Relaxed structures: PbO2

Films of PbO2 with (110) faces were cut to different thicknesses. Each has the bulk's composition, and bare surfaces. The in-plane lattice was held at the bulk's, and all atoms relaxed.

The (110) surface of PbO2 (Pa-3), 3.8 Å film, relaxed in PBEsol:
12
Lattice="5.3758 0 0 0 7.6025 0 0 0 16.2087" pbc="T T F"
O 1.306 6.828 6.624
O 4.026 3.945 6.991
O 3.917 0.502 7.137
O 1.401 3.563 7.276
Pb 2.625 5.476 7.392
Pb 2.851 2.113 7.851
Pb 0.163 7.39 8.358
Pb 5.313 4.027 8.816
O 4.089 5.94 8.933
O 1.229 1.399 9.071
O 1.339 5.558 9.218
O 3.994 2.675 9.584

The (110) surface of PbO2 (Pa-3), 3.8 Å film, relaxed in r2SCAN:
12
Lattice="5.3666 0 0 0 7.5894 0 0 0 16.2087" pbc="T T F"
O 1.3 6.848 6.676
O 4.012 3.973 6.998
O 3.963 0.541 7.112
O 1.385 3.535 7.278
Pb 2.611 5.471 7.374
Pb 2.828 2.095 7.795
Pb 0.145 7.392 8.414
Pb 5.294 4.015 8.835
O 4.069 5.951 8.93
O 1.28 1.357 9.097
O 1.329 5.514 9.211
O 3.983 2.639 9.533

The (110) surface of PbO2 (Pa-3), 5.7 Å film, relaxed in PBEsol:
18
Lattice="5.3758 0 0 0 7.6025 0 0 0 18.1093" pbc="T T F"
O 1.906 3.462 6.851
O 1.885 7.259 6.889
O 4.554 0.346 7.132
O 4.58 4.174 7.122
Pb 2.866 1.641 7.28
Pb 2.879 5.444 7.286
O 1.356 1.71 8.901
O 1.38 5.488 8.918
Pb 0 0 9.055
Pb 0 3.801 9.055
O 3.996 2.114 9.191
O 4.02 5.893 9.208
Pb 2.497 2.158 10.823
Pb 2.51 5.961 10.829
O 0.796 3.429 10.987
O 0.822 7.257 10.977
O 3.491 0.343 11.22
O 3.47 4.141 11.258

The (110) surface of PbO2 (Pa-3), 5.7 Å film, relaxed in r2SCAN:
18
Lattice="5.3666 0 0 0 7.5894 0 0 0 18.1093" pbc="T T F"
O 1.997 3.419 6.515
O 4.733 4.419 7.061
O 4.356 0.349 7.217
Pb 2.712 1.635 7.255
Pb 2.887 5.341 7.313
O 1.735 7.133 7.332
O 1.153 1.801 8.8
O 3.661 2.58 9.029
Pb 0 0 9.055
Pb 0 3.795 9.055
O 1.706 5.01 9.08
O 4.213 5.788 9.31
O 3.632 0.457 10.778
Pb 2.479 2.248 10.797
Pb 2.654 5.954 10.854
O 1.011 7.241 10.892
O 0.634 3.17 11.048
O 3.37 4.17 11.595

The (110) surface of PbO2 (Pa-3), 7.6 Å film, relaxed in PBEsol:
24
Lattice="5.3758 0 0 0 7.6025 0 0 0 20.0099" pbc="T T F"
O 2.21 3.393 6.374
O 1.368 7.059 6.893
O 4.697 4.887 7.299
Pb 2.65 5.349 7.269
Pb 2.478 1.563 7.393
O 3.785 7.489 7.562
O 0.51 1.765 8.196
Pb 0.112 7.14 8.782
Pb 5.249 3.685 8.984
O 3.262 2.704 9.102
O 1.524 5.184 9.074
O 4.408 5.598 9.94
O 1.721 0.104 10.07
O 4.212 0.518 10.936
O 0.574 2.998 10.908
Pb 2.561 2.017 11.026
Pb 2.8 6.165 11.228
O 3.198 3.937 11.814
O 1.098 5.815 12.448
Pb 5.166 4.138 12.617
Pb 5.338 0.353 12.741
O 2.009 0.815 12.711
O 4.056 6.246 13.117
O 4.897 2.308 13.636

The (110) surface of PbO2 (Pa-3), 7.6 Å film, relaxed in r2SCAN:
24
Lattice="5.3666 0 0 0 7.5894 0 0 0 20.0099" pbc="T T F"
O 2.18 3.38 6.363
O 1.366 7.043 6.902
O 4.656 4.814 7.27
Pb 2.643 5.344 7.252
Pb 2.493 1.575 7.363
O 3.783 7.496 7.578
O 0.553 1.762 8.232
Pb 0.121 7.159 8.787
Pb 5.235 3.681 8.987
O 1.514 5.161 9.044
O 3.276 2.67 9.103
O 4.38 5.615 9.888
O 1.697 0.077 10.122
O 0.592 3.022 10.907
O 4.197 0.531 10.966
Pb 2.552 2.011 11.023
Pb 2.805 6.122 11.223
O 3.236 3.93 11.778
O 1.1 5.786 12.432
Pb 5.176 4.117 12.647
O 1.973 0.878 12.739
Pb 5.326 0.348 12.758
O 4.049 6.238 13.108
O 4.863 2.312 13.647
